Relaxed point defects in GaN (P63mc)

Each is one defect in a periodic cell, named by the atoms that it adds and removes. Nearby atoms may have rearranged, and its site needn't be the most stable one. Unless it was free, the lattice is the bulk crystal's, which may come from another functional.

Ir in place of one Ga atom (Ga35IrN36, atomic moments summing to 1.7 μB), loosely relaxed in r2SCAN:
72
Lattice="9.5494 0 0 4.7747 8.27 0 0 0 10.3669" pbc="T T T"
Ga 3.191 1.826 0.013
Ir 9.554 1.833 0.01
Ga 4.752 4.581 -0.001
Ga 7.916 4.625 0.018
Ga 11.134 4.605 0.013
Ga 6.372 7.295 0.02
N 6.4 1.841 1.937
N 9.561 7.355 1.95
N 12.755 7.374 1.938
N 3.214 1.837 1.959
N 4.779 4.593 1.95
N 7.964 4.605 1.965
N 11.16 4.617 1.959
N 6.381 7.348 1.965
N 9.638 1.885 2.084
Ga 1.649 0.908 2.631
Ga 4.806 0.921 2.584
Ga 7.998 0.939 2.588
Ga 3.189 3.675 2.596
Ga 6.375 3.679 2.587
Ga 9.57 3.727 2.628
Ga 4.785 6.433 2.586
Ga 7.973 6.438 2.602
Ga 11.161 6.453 2.584
N 4.789 0.921 4.536
N 7.979 0.929 4.545
N 3.188 3.677 4.549
N 6.371 3.685 4.535
N 4.786 6.43 4.535
N 7.971 6.438 4.549
N 11.152 6.44 4.536
N 1.617 0.914 4.576
N 9.559 3.697 4.573
Ga 3.203 1.841 5.192
Ga 6.374 1.848 5.161
Ga 9.574 1.851 5.181
Ga 4.779 4.596 5.184
Ga 7.958 4.603 5.186
Ga 11.154 4.607 5.193
Ga 6.375 7.344 5.187
Ga 9.561 7.356 5.183
Ga 12.746 7.35 5.162
N 3.179 1.829 7.142
N 6.348 1.844 7.105
N 9.552 1.835 7.139
N 4.761 4.582 7.135
N 7.938 4.594 7.13
N 11.134 4.59 7.143
N 6.359 7.329 7.131
N 9.547 7.347 7.135
N 12.732 7.328 7.106
Ga 7.937 0.904 7.693
Ga 1.591 0.893 7.766
Ga 4.774 0.915 7.772
Ga 3.17 3.665 7.78
Ga 6.355 3.671 7.771
Ga 9.528 3.682 7.766
Ga 4.769 6.419 7.77
Ga 7.955 6.427 7.777
Ga 11.139 6.429 7.772
N 7.883 0.874 9.609
N 1.667 0.809 9.723
N 4.779 0.918 9.723
N 3.16 3.661 9.732
N 6.35 3.681 9.724
N 9.494 3.793 9.72
N 4.773 6.413 9.723
N 7.968 6.436 9.722
N 11.143 6.434 9.722
Ga 6.368 1.845 10.349
Ga 12.74 7.347 10.349
Ga 9.552 7.351 10.365

Ir in place of one Ga atom (Ga35IrN36, charge +2), loosely relaxed in r2SCAN:
72
Lattice="9.5494 0 0 4.7747 8.27 0 0 0 10.3669" pbc="T T T"
Ga 3.235 1.876 0.021
Ga 6.309 1.874 0.021
Ga 7.911 4.63 0.018
Ga 11.198 4.621 0.02
Ga 6.374 7.293 0.019
Ga 12.732 7.284 0.022
Ga 9.55 7.352 0.007
N 3.187 1.84 1.949
N 6.359 1.84 1.948
N 9.549 1.836 1.9
N 4.774 4.593 1.941
N 7.952 4.596 1.946
N 11.146 4.594 1.947
N 6.366 7.343 1.947
N 9.549 7.349 1.946
N 12.732 7.342 1.949
Ga 1.632 0.893 2.594
Ga 4.773 0.909 2.6
Ga 7.914 0.893 2.596
Ga 3.191 3.679 2.601
Ga 6.358 3.68 2.599
Ga 9.548 3.721 2.595
Ga 4.775 6.421 2.599
Ga 7.964 6.434 2.6
Ga 11.132 6.433 2.6
N 1.588 0.923 4.532
N 4.777 0.918 4.54
N 7.965 0.923 4.533
N 3.189 3.679 4.54
N 6.368 3.68 4.541
N 9.552 3.671 4.532
N 4.78 6.432 4.54
N 7.963 6.435 4.542
N 11.142 6.435 4.54
Ga 3.192 1.845 5.164
Ga 6.362 1.846 5.165
Ga 9.551 1.839 5.168
Ga 4.778 4.597 5.181
Ga 7.953 4.599 5.169
Ga 11.152 4.598 5.166
Ga 6.369 7.345 5.168
Ga 12.737 7.343 5.164
Ga 9.552 7.353 5.18
N 3.184 1.839 7.123
N 6.358 1.84 7.124
N 9.545 1.833 7.146
N 4.774 4.593 7.132
N 7.953 4.595 7.129
N 11.144 4.593 7.124
N 6.365 7.345 7.128
N 9.549 7.35 7.131
N 12.732 7.341 7.123
Ga 1.609 0.909 7.695
Ga 4.772 0.914 7.748
Ga 7.933 0.904 7.687
Ga 9.55 3.692 7.694
Ga 11.136 6.431 7.749
Ga 3.186 3.677 7.756
Ga 6.361 3.677 7.757
Ga 4.774 6.426 7.756
Ga 7.961 6.433 7.753
N 1.609 0.922 9.715
N 4.772 0.914 9.712
N 7.928 0.903 9.711
N 3.19 3.68 9.714
N 6.373 3.678 9.715
N 9.558 3.69 9.71
N 4.779 6.439 9.716
N 7.969 6.439 9.71
N 11.135 6.432 9.712
Ir 9.532 1.829 10.281
Ga 4.78 4.599 10.363

Ir in place of one Ga atom (Ga35IrN36, charge +4), loosely relaxed in r2SCAN:
72
Lattice="9.5494 0 0 4.7747 8.27 0 0 0 10.3669" pbc="T T T"
Ga 3.262 1.891 0.038
Ga 6.296 1.889 0.032
Ga 4.792 4.604 0.012
Ga 7.9 4.64 0.029
Ga 11.224 4.633 0.036
Ga 6.385 7.267 0.026
Ga 12.742 7.26 0.032
Ga 9.564 7.354 0.017
N 9.546 1.831 1.855
N 6.372 7.342 1.946
N 3.187 1.842 1.96
N 6.359 1.843 1.958
N 4.775 4.592 1.955
N 7.953 4.596 1.95
N 11.147 4.586 1.959
N 9.556 7.35 1.956
N 12.736 7.334 1.955
Ga 1.651 0.872 2.607
Ga 4.764 0.901 2.617
Ga 7.87 0.862 2.623
Ga 3.194 3.679 2.619
Ga 6.357 3.685 2.618
Ga 9.541 3.745 2.611
Ga 4.782 6.417 2.613
Ga 7.97 6.436 2.609
Ga 11.127 6.428 2.617
N 1.594 0.924 4.533
N 7.967 0.922 4.538
N 9.554 3.672 4.537
N 7.969 6.438 4.545
N 4.785 0.92 4.553
N 3.194 3.68 4.556
N 6.372 3.682 4.557
N 4.785 6.434 4.551
N 11.149 6.434 4.552
Ga 9.559 1.844 5.17
Ga 3.199 1.853 5.178
Ga 6.37 1.855 5.186
Ga 4.784 4.602 5.195
Ga 7.959 4.602 5.182
Ga 11.16 4.602 5.179
Ga 6.376 7.344 5.179
Ga 12.75 7.341 5.183
Ga 9.564 7.354 5.193
N 3.192 1.841 7.138
N 6.367 1.843 7.147
N 9.546 1.833 7.141
N 4.78 4.595 7.14
N 7.959 4.599 7.139
N 11.149 4.594 7.136
N 6.373 7.348 7.135
N 12.736 7.345 7.144
N 9.556 7.352 7.135
Ga 1.604 0.908 7.674
Ga 7.94 0.904 7.677
Ga 9.551 3.688 7.674
Ga 4.773 0.909 7.761
Ga 3.19 3.679 7.766
Ga 6.362 3.683 7.767
Ga 4.779 6.424 7.764
Ga 7.967 6.437 7.757
Ga 11.136 6.431 7.76
N 4.779 0.915 9.721
N 1.59 0.974 9.717
N 9.593 3.649 9.712
N 3.2 3.684 9.719
N 6.381 3.683 9.722
N 4.792 6.443 9.719
N 7.984 6.442 9.713
N 11.143 6.434 9.721
N 7.956 0.917 9.774
Ir 9.538 1.831 10.296

Ir in place of one Ga atom (Ga35IrN36, charge -2), loosely relaxed in r2SCAN:
72
Lattice="9.5494 0 0 4.7747 8.27 0 0 0 10.3669" pbc="T T T"
Ga 6.291 7.416 0.02
Ga 12.811 7.401 0.011
Ir 9.561 1.478 0.516
N 3.19 1.82 1.923
N 6.367 1.82 1.922
N 4.779 4.565 1.948
N 7.952 4.613 1.945
N 11.153 4.611 1.942
N 9.554 7.344 1.948
N 6.391 7.288 1.988
N 12.718 7.286 1.975
N 9.556 1.971 2.422
Ga 7.96 0.87 2.548
Ga 1.601 0.871 2.56
Ga 4.779 0.916 2.558
Ga 3.17 3.659 2.566
Ga 6.387 3.658 2.566
Ga 9.552 3.809 2.643
Ga 4.779 6.408 2.582
Ga 7.97 6.424 2.593
Ga 11.138 6.422 2.589
N 1.628 0.903 4.542
N 4.783 0.918 4.521
N 7.941 0.903 4.535
N 3.184 3.677 4.525
N 6.379 3.675 4.526
N 4.781 6.421 4.535
N 7.972 6.438 4.545
N 11.141 6.439 4.544
N 9.557 3.757 4.596
Ga 9.558 1.863 5.073
Ga 3.195 1.837 5.166
Ga 6.372 1.835 5.164
Ga 4.781 4.586 5.168
Ga 7.954 4.615 5.208
Ga 11.159 4.615 5.208
Ga 6.374 7.347 5.167
Ga 12.738 7.348 5.166
Ga 9.556 7.355 5.188
N 9.551 1.869 7.04
N 3.197 1.841 7.11
N 6.362 1.84 7.11
N 4.777 4.581 7.116
N 7.941 4.612 7.138
N 11.163 4.61 7.139
N 6.362 7.338 7.102
N 9.552 7.35 7.139
N 12.741 7.337 7.103
Ga 1.561 0.932 7.705
Ga 7.995 0.93 7.707
Ga 4.778 0.922 7.775
Ga 3.183 3.673 7.776
Ga 6.372 3.673 7.776
Ga 9.55 3.678 7.801
Ga 4.778 6.423 7.762
Ga 7.947 6.443 7.807
Ga 11.155 6.441 7.803
N 1.6 0.905 9.597
N 7.977 0.896 9.603
N 4.786 0.939 9.721
N 3.187 3.684 9.721
N 6.377 3.682 9.721
N 9.55 3.815 9.678
N 4.781 6.388 9.699
N 7.928 6.486 9.744
N 11.178 6.477 9.742
Ga 3.135 1.839 10.325
Ga 6.438 1.837 10.325
Ga 7.99 4.611 10.343
Ga 11.117 4.601 10.342
Ga 4.782 4.578 10.359
Ga 9.555 7.357 10.352

Ir in place of one Ga atom (Ga35IrN36, charge -4), loosely relaxed in r2SCAN:
72
Lattice="9.5494 0 0 4.7747 8.27 0 0 0 10.3669" pbc="T T T"
Ga 6.378 1.816 0
Ga 2.968 1.862 0.039
Ga 11.104 4.522 0.006
Ga 12.763 7.405 0.003
Ga 6.225 7.515 0.044
Ir 10.065 1.54 0.28
N 6.364 1.824 1.964
N 4.778 4.582 1.952
N 7.958 4.584 1.96
N 11.145 4.594 1.978
N 9.561 7.332 1.968
N 12.725 7.334 1.974
N 3.286 1.84 2.058
N 6.402 7.244 2.057
N 9.426 1.892 2.318
Ga 1.563 0.923 2.39
Ga 4.807 0.896 2.606
Ga 7.92 0.898 2.623
Ga 3.187 3.661 2.583
Ga 6.378 3.656 2.582
Ga 9.539 3.697 2.613
Ga 4.775 6.419 2.582
Ga 7.984 6.396 2.601
Ga 11.146 6.417 2.59
N 1.612 0.905 4.51
N 3.184 3.703 4.537
N 4.747 6.413 4.534
N 4.81 0.886 4.562
N 7.915 0.886 4.595
N 6.371 3.666 4.553
N 9.552 3.723 4.59
N 7.996 6.41 4.555
N 11.135 6.43 4.561
Ga 3.2 1.836 5.088
Ga 9.547 1.837 5.076
Ga 6.372 7.332 5.084
Ga 6.361 1.828 5.234
Ga 4.777 4.59 5.192
Ga 7.959 4.596 5.229
Ga 11.145 4.6 5.211
Ga 9.553 7.343 5.237
Ga 12.724 7.337 5.213
N 9.505 1.849 7.04
N 3.219 1.876 7.012
N 6.341 7.274 7.004
N 4.772 4.583 7.13
N 11.137 4.597 7.147
N 12.716 7.332 7.148
N 6.34 1.837 7.167
N 7.936 4.597 7.162
N 9.528 7.352 7.185
Ga 1.582 0.904 7.524
Ga 4.716 0.94 7.843
Ga 7.965 0.923 7.821
Ga 9.537 3.645 7.824
Ga 3.175 3.656 7.775
Ga 6.358 3.67 7.813
Ga 4.776 6.429 7.775
Ga 11.127 6.424 7.847
Ga 7.901 6.453 7.841
N 1.921 0.707 9.271
N 7.891 0.899 9.704
N 3.199 3.704 9.705
N 9.524 3.751 9.699
N 4.749 6.398 9.705
N 4.735 0.958 9.785
N 6.357 3.673 9.752
N 7.899 6.44 9.777
N 11.132 6.429 9.779
Ga 4.769 4.592 10.359
Ga 7.974 4.59 10.362
Ga 9.507 7.365 10.361

Ir in place of one Ga atom (Ga35IrN36, charge -3, atomic moments summing to 0.8 μB), loosely relaxed in r2SCAN:
72
Lattice="9.5494 0 0 4.7747 8.27 0 0 0 10.3669" pbc="T T T"
Ga 12.817 7.431 0.018
Ga 6.27 7.457 0.037
Ir 9.601 1.469 0.541
N 3.217 1.827 1.937
N 6.356 1.826 1.929
N 4.781 4.572 1.954
N 7.956 4.609 1.95
N 11.154 4.609 1.952
N 6.401 7.276 2.007
N 9.557 7.34 1.957
N 12.716 7.284 1.983
Ga 1.582 0.901 2.5
Ga 7.981 0.899 2.497
N 9.544 1.978 2.539
Ga 4.785 0.913 2.566
Ga 3.173 3.658 2.569
Ga 6.389 3.657 2.57
Ga 4.781 6.418 2.583
Ga 7.974 6.418 2.6
Ga 11.142 6.421 2.595
Ga 9.553 3.8 2.65
N 1.644 0.89 4.533
N 4.785 0.908 4.527
N 7.922 0.886 4.532
N 3.186 3.677 4.531
N 6.379 3.675 4.533
N 4.78 6.417 4.539
N 9.558 3.768 4.616
N 7.978 6.427 4.554
N 11.14 6.431 4.552
Ga 9.556 1.849 5.017
Ga 3.194 1.829 5.156
Ga 6.374 1.827 5.163
Ga 4.782 4.585 5.175
Ga 7.957 4.609 5.225
Ga 11.159 4.611 5.221
Ga 6.378 7.346 5.157
Ga 9.558 7.35 5.198
Ga 12.735 7.348 5.166
N 9.548 1.854 7.02
N 3.205 1.847 7.096
N 6.351 1.844 7.105
N 4.777 4.58 7.122
N 6.361 7.326 7.092
N 9.551 7.348 7.15
N 12.738 7.326 7.103
N 7.942 4.605 7.155
N 11.161 4.602 7.153
Ga 1.57 0.927 7.693
Ga 7.983 0.925 7.708
Ga 4.774 0.924 7.792
Ga 3.185 3.666 7.786
Ga 6.369 3.667 7.787
Ga 9.55 3.651 7.809
Ga 4.778 6.424 7.767
Ga 7.94 6.443 7.822
Ga 11.156 6.437 7.819
N 1.68 0.891 9.553
N 7.9 0.887 9.58
N 4.782 0.938 9.733
N 3.191 3.686 9.728
N 6.371 3.685 9.729
N 9.549 3.784 9.691
N 4.778 6.393 9.699
N 7.921 6.478 9.757
N 11.173 6.463 9.755
Ga 3.128 1.836 10.337
Ga 6.433 1.833 10.332
Ga 4.781 4.589 10.365
Ga 7.992 4.601 10.351
Ga 11.112 4.587 10.352
Ga 9.55 7.357 10.356

Ir in place of one Ga atom (Ga35IrN36, charge -1, atomic moments summing to 0.8 μB), loosely relaxed in r2SCAN:
72
Lattice="9.5494 0 0 4.7747 8.27 0 0 0 10.3669" pbc="T T T"
Ir 9.552 1.65 0.446
N 3.191 1.836 1.927
N 6.362 1.838 1.927
N 7.954 4.619 1.947
N 11.15 4.617 1.944
N 6.373 7.342 1.944
N 12.732 7.342 1.94
N 9.553 7.354 1.947
N 4.778 4.59 1.951
N 9.55 1.947 2.396
Ga 1.626 0.901 2.594
Ga 4.777 0.925 2.567
Ga 7.926 0.901 2.592
Ga 3.177 3.674 2.575
Ga 6.378 3.675 2.576
Ga 4.778 6.433 2.575
Ga 7.957 6.443 2.58
Ga 11.149 6.441 2.578
Ga 9.551 3.806 2.659
N 4.783 0.925 4.525
N 3.187 3.682 4.531
N 6.378 3.681 4.533
N 4.781 6.435 4.528
N 7.965 6.443 4.533
N 11.148 6.444 4.533
N 1.628 0.911 4.553
N 7.939 0.912 4.552
N 9.558 3.751 4.6
Ga 9.558 1.864 5.092
Ga 3.199 1.845 5.178
Ga 6.366 1.844 5.179
Ga 4.782 4.597 5.171
Ga 7.955 4.618 5.205
Ga 11.16 4.618 5.205
Ga 6.374 7.352 5.175
Ga 9.557 7.359 5.176
Ga 12.739 7.352 5.175
N 9.552 1.844 7.048
N 3.196 1.839 7.12
N 6.362 1.838 7.122
N 4.778 4.584 7.122
N 7.951 4.596 7.142
N 11.155 4.596 7.143
N 6.367 7.331 7.112
N 9.553 7.347 7.128
N 12.738 7.331 7.114
Ga 1.569 0.922 7.71
Ga 7.988 0.922 7.71
Ga 4.778 0.915 7.77
Ga 9.552 3.647 7.776
Ga 3.187 3.671 7.777
Ga 6.37 3.671 7.777
Ga 4.779 6.422 7.766
Ga 7.958 6.431 7.783
Ga 11.147 6.429 7.782
N 1.596 0.891 9.62
N 7.975 0.889 9.623
N 4.785 0.92 9.72
N 3.192 3.675 9.724
N 6.373 3.677 9.724
N 9.554 3.676 9.697
N 4.783 6.407 9.713
N 7.965 6.435 9.726
N 11.15 6.432 9.728
Ga 3.149 1.831 10.331
Ga 6.417 1.833 10.332
Ga 6.353 7.366 10.343
Ga 12.762 7.362 10.343
Ga 4.781 4.582 10.365
Ga 7.991 4.571 10.35
Ga 11.121 4.566 10.35
Ga 9.557 7.349 10.357

Ir in place of one Ga atom (Ga35IrN36, charge +1, atomic moments summing to 0.8 μB), loosely relaxed in r2SCAN:
72
Lattice="9.5494 0 0 4.7747 8.27 0 0 0 10.3669" pbc="T T T"
Ga 3.21 1.836 0.009
Ga 6.354 1.851 0.008
Ga 7.904 4.644 0.021
Ga 11.175 4.637 0.016
Ga 6.368 7.286 0.015
Ga 12.751 7.308 0.011
N 3.185 1.834 1.948
N 6.365 1.837 1.946
N 9.555 1.861 1.911
N 4.768 4.584 1.94
N 9.549 7.35 1.943
N 12.738 7.348 1.949
N 7.943 4.605 1.955
N 11.144 4.604 1.952
N 6.361 7.34 1.953
Ga 1.607 0.903 2.58
Ga 4.776 0.912 2.589
Ga 7.944 0.911 2.579
Ga 3.181 3.672 2.592
Ga 6.357 3.675 2.593
Ga 9.543 3.713 2.588
Ga 4.772 6.417 2.592
Ga 7.961 6.44 2.597
Ga 11.138 6.442 2.593
N 1.586 0.923 4.533
N 4.779 0.919 4.537
N 7.972 0.927 4.533
N 3.185 3.676 4.538
N 6.364 3.678 4.538
N 9.551 3.676 4.537
N 4.777 6.425 4.535
N 7.964 6.437 4.539
N 11.143 6.438 4.538
Ga 3.188 1.84 5.167
Ga 6.367 1.842 5.167
Ga 9.555 1.845 5.185
Ga 4.774 4.592 5.182
Ga 7.951 4.6 5.166
Ga 11.149 4.6 5.168
Ga 6.365 7.344 5.162
Ga 12.74 7.348 5.162
Ga 9.553 7.354 5.179
N 3.182 1.829 7.124
N 6.364 1.834 7.124
N 4.767 4.581 7.132
N 7.943 4.597 7.118
N 11.142 4.597 7.123
N 6.359 7.333 7.112
N 9.548 7.347 7.13
N 12.735 7.341 7.116
N 9.554 1.843 7.172
Ga 1.612 0.886 7.731
Ga 7.943 0.9 7.723
Ga 9.54 3.716 7.731
Ga 4.774 0.913 7.758
Ga 3.175 3.667 7.762
Ga 6.361 3.672 7.761
Ga 4.772 6.418 7.761
Ga 7.955 6.432 7.76
Ga 11.141 6.434 7.756
N 1.646 0.822 9.707
N 4.785 0.917 9.715
N 7.943 0.875 9.708
N 3.167 3.662 9.719
N 6.369 3.671 9.717
N 9.517 3.821 9.716
N 4.778 6.409 9.716
N 7.965 6.444 9.709
N 11.149 6.449 9.713
Ir 9.576 1.897 10.251
Ga 4.767 4.574 10.358
Ga 9.55 7.35 10.363

Ir in place of one Ga atom (Ga35IrN36, charge +3, atomic moments summing to 0.9 μB), loosely relaxed in r2SCAN:
72
Lattice="9.5494 0 0 4.7747 8.27 0 0 0 10.3669" pbc="T T T"
Ga 3.251 1.888 0.029
Ga 6.293 1.888 0.024
Ga 4.785 4.602 0.001
Ga 7.9 4.639 0.02
Ga 11.214 4.629 0.027
Ga 6.378 7.276 0.021
Ga 12.736 7.264 0.024
Ga 9.555 7.355 0.009
N 6.357 1.843 1.947
N 9.546 1.833 1.857
N 4.773 4.592 1.943
N 7.952 4.596 1.94
N 11.144 4.589 1.949
N 6.367 7.342 1.941
N 12.733 7.337 1.946
N 9.55 7.351 1.946
N 3.183 1.842 1.951
Ga 1.645 0.877 2.601
Ga 4.766 0.905 2.608
Ga 7.879 0.871 2.609
Ga 3.191 3.68 2.61
Ga 6.356 3.684 2.606
Ga 9.542 3.738 2.601
Ga 4.777 6.417 2.605
Ga 7.969 6.436 2.602
Ga 11.126 6.43 2.607
N 1.588 0.922 4.528
N 4.778 0.919 4.543
N 7.963 0.921 4.53
N 3.189 3.679 4.546
N 6.367 3.68 4.544
N 9.55 3.671 4.53
N 4.78 6.432 4.543
N 7.963 6.436 4.539
N 11.142 6.435 4.543
Ga 3.192 1.848 5.165
Ga 9.551 1.84 5.159
Ga 6.359 1.85 5.169
Ga 4.777 4.597 5.184
Ga 7.951 4.601 5.168
Ga 11.153 4.599 5.166
Ga 6.369 7.341 5.168
Ga 12.738 7.338 5.168
Ga 9.553 7.353 5.181
N 3.184 1.839 7.128
N 6.36 1.841 7.133
N 9.542 1.831 7.137
N 4.773 4.593 7.134
N 7.953 4.596 7.13
N 11.143 4.593 7.127
N 6.366 7.345 7.13
N 12.732 7.342 7.132
N 9.55 7.35 7.131
Ga 1.604 0.908 7.669
Ga 4.77 0.912 7.747
Ga 7.933 0.903 7.665
Ga 9.548 3.689 7.668
Ga 7.964 6.435 7.747
Ga 11.133 6.43 7.747
Ga 3.187 3.678 7.753
Ga 6.361 3.68 7.753
Ga 4.776 6.424 7.753
N 4.773 0.915 9.711
N 7.944 0.915 9.747
N 1.592 0.961 9.713
N 3.193 3.683 9.712
N 6.377 3.682 9.712
N 9.581 3.654 9.704
N 4.785 6.442 9.713
N 7.975 6.441 9.706
N 11.136 6.433 9.712
Ir 9.53 1.825 10.285

Ir in place of one Ga atom (Ga35IrN36, charge +3, atomic moments summing to 0.9 μB), loosely relaxed in HSE06:
72
Lattice="9.5494 0 0 4.7747 8.27 0 0 0 10.3669" pbc="T T T"
Ga 3.247 1.888 0.035
Ga 6.296 1.888 0.028
Ga 7.899 4.637 0.02
Ga 11.212 4.626 0.032
Ga 6.375 7.275 0.019
Ga 12.737 7.265 0.026
Ga 9.554 7.355 0.01
N 9.55 1.837 1.827
N 6.362 1.843 1.949
N 4.774 4.593 1.939
N 7.952 4.595 1.939
N 6.366 7.344 1.938
N 12.735 7.342 1.947
N 9.551 7.351 1.948
N 3.181 1.841 1.955
N 11.142 4.588 1.953
Ga 1.646 0.874 2.602
Ga 4.769 0.906 2.608
Ga 7.88 0.871 2.614
Ga 3.193 3.681 2.611
Ga 6.355 3.685 2.607
Ga 9.54 3.741 2.602
Ga 4.777 6.418 2.606
Ga 7.968 6.436 2.602
Ga 11.128 6.431 2.607
N 1.59 0.922 4.527
N 4.778 0.92 4.544
N 7.963 0.922 4.531
N 3.188 3.679 4.546
N 6.369 3.68 4.544
N 9.551 3.673 4.528
N 4.78 6.433 4.542
N 7.964 6.437 4.538
N 11.143 6.435 4.543
Ga 9.552 1.84 5.148
Ga 3.193 1.848 5.167
Ga 6.358 1.851 5.169
Ga 4.777 4.597 5.18
Ga 7.95 4.603 5.167
Ga 11.154 4.599 5.168
Ga 6.369 7.34 5.165
Ga 12.739 7.337 5.168
Ga 9.553 7.353 5.18
N 3.181 1.838 7.133
N 6.36 1.839 7.137
N 9.542 1.831 7.132
N 4.772 4.592 7.132
N 7.953 4.595 7.131
N 11.141 4.59 7.132
N 6.365 7.344 7.13
N 12.731 7.342 7.135
N 9.55 7.35 7.133
Ga 1.601 0.906 7.661
Ga 4.769 0.911 7.747
Ga 7.936 0.904 7.656
Ga 9.545 3.687 7.662
Ga 4.776 6.422 7.749
Ga 7.964 6.434 7.743
Ga 11.132 6.429 7.747
Ga 3.187 3.678 7.753
Ga 6.359 3.681 7.751
N 4.772 0.919 9.717
N 1.567 0.978 9.718
N 9.583 3.622 9.71
N 3.189 3.68 9.717
N 6.378 3.681 9.714
N 4.784 6.443 9.713
N 7.972 6.44 9.708
N 11.137 6.431 9.716
N 7.97 0.931 9.759
Ir 9.533 1.825 10.29
Ga 4.783 4.602 10.363

Ir in place of one Ga atom (Ga35IrN36, charge +2), loosely relaxed in HSE06:
72
Lattice="9.5494 0 0 4.7747 8.27 0 0 0 10.3669" pbc="T T T"
Ga 3.229 1.874 0.022
Ga 6.314 1.872 0.023
Ga 7.916 4.626 0.017
Ga 11.194 4.617 0.021
Ga 6.373 7.298 0.017
Ga 12.734 7.288 0.022
Ga 9.55 7.352 0.004
N 9.546 1.834 1.877
N 4.774 4.593 1.941
N 7.955 4.594 1.946
N 11.143 4.591 1.949
N 6.366 7.346 1.946
N 9.549 7.349 1.946
N 12.732 7.344 1.95
N 3.184 1.839 1.951
N 6.362 1.84 1.951
Ga 1.626 0.896 2.592
Ga 4.773 0.91 2.599
Ga 7.917 0.894 2.596
Ga 3.19 3.679 2.601
Ga 6.359 3.68 2.6
Ga 9.547 3.715 2.592
Ga 4.775 6.422 2.599
Ga 7.963 6.434 2.598
Ga 11.133 6.432 2.598
N 1.59 0.923 4.529
N 4.777 0.92 4.54
N 7.963 0.922 4.532
N 3.189 3.68 4.541
N 6.369 3.68 4.541
N 9.552 3.673 4.53
N 4.78 6.433 4.54
N 7.963 6.436 4.539
N 11.143 6.434 4.54
Ga 3.192 1.846 5.166
Ga 6.361 1.847 5.166
Ga 9.552 1.839 5.158
Ga 4.778 4.597 5.179
Ga 7.954 4.601 5.168
Ga 11.152 4.598 5.167
Ga 6.369 7.345 5.167
Ga 12.737 7.343 5.165
Ga 9.553 7.353 5.177
N 3.182 1.839 7.126
N 6.36 1.839 7.128
N 9.545 1.834 7.141
N 4.774 4.593 7.133
N 7.955 4.594 7.13
N 11.143 4.592 7.127
N 6.366 7.347 7.129
N 9.548 7.35 7.131
N 12.731 7.343 7.127
Ga 1.605 0.91 7.694
Ga 4.771 0.914 7.748
Ga 7.937 0.905 7.687
Ga 9.55 3.69 7.694
Ga 11.135 6.43 7.749
Ga 3.187 3.677 7.756
Ga 6.362 3.677 7.757
Ga 4.775 6.427 7.756
Ga 7.961 6.433 7.753
N 1.588 0.933 9.719
N 4.773 0.918 9.715
N 7.951 0.916 9.718
N 3.188 3.679 9.717
N 6.375 3.677 9.719
N 9.558 3.665 9.717
N 4.78 6.44 9.718
N 7.965 6.437 9.713
N 11.138 6.431 9.715
Ir 9.534 1.829 10.283
Ga 4.78 4.599 10.361

Ir in place of one Ga atom (Ga35IrN36, charge +1, atomic moments summing to 0.8 μB), loosely relaxed in HSE06:
72
Lattice="9.5494 0 0 4.7747 8.27 0 0 0 10.3669" pbc="T T T"
Ga 3.209 1.833 0.006
Ga 6.359 1.853 0.007
Ga 7.912 4.635 0.02
Ga 11.167 4.63 0.014
Ga 6.367 7.297 0.012
Ga 12.751 7.319 0.009
N 3.182 1.833 1.946
N 6.368 1.838 1.947
N 9.556 1.859 1.891
N 4.768 4.587 1.94
N 9.549 7.35 1.943
N 12.737 7.35 1.949
N 7.945 4.602 1.958
N 11.142 4.6 1.952
N 6.362 7.341 1.952
Ga 1.603 0.905 2.576
Ga 4.776 0.914 2.588
Ga 7.949 0.914 2.576
Ga 3.182 3.672 2.592
Ga 6.357 3.676 2.593
Ga 9.543 3.705 2.585
Ga 4.772 6.42 2.592
Ga 7.96 6.438 2.597
Ga 11.139 6.439 2.592
N 1.587 0.923 4.529
N 4.779 0.92 4.536
N 7.971 0.926 4.53
N 3.183 3.675 4.538
N 6.366 3.677 4.54
N 9.55 3.677 4.536
N 4.777 6.427 4.537
N 7.964 6.439 4.54
N 11.144 6.438 4.538
Ga 3.187 1.839 5.166
Ga 6.367 1.842 5.167
Ga 9.555 1.845 5.178
Ga 4.773 4.592 5.179
Ga 7.951 4.601 5.168
Ga 11.148 4.601 5.168
Ga 6.365 7.346 5.164
Ga 12.739 7.349 5.164
Ga 9.553 7.354 5.18
N 3.182 1.829 7.124
N 6.366 1.834 7.126
N 4.766 4.582 7.132
N 7.944 4.596 7.121
N 11.14 4.596 7.125
N 6.36 7.334 7.115
N 9.547 7.347 7.133
N 12.734 7.342 7.12
N 9.553 1.843 7.169
Ga 1.611 0.888 7.729
Ga 7.945 0.901 7.722
Ga 9.54 3.714 7.732
Ga 4.775 0.914 7.758
Ga 3.175 3.667 7.762
Ga 6.36 3.672 7.763
Ga 4.772 6.419 7.76
Ga 7.954 6.431 7.764
Ga 11.141 6.433 7.759
N 1.633 0.835 9.708
N 4.79 0.919 9.717
N 7.96 0.894 9.711
N 3.164 3.661 9.721
N 6.367 3.674 9.72
N 9.516 3.79 9.719
N 4.777 6.414 9.718
N 7.96 6.439 9.717
N 11.152 6.446 9.718
Ir 9.58 1.883 10.252
Ga 4.764 4.577 10.357
Ga 9.549 7.349 10.36
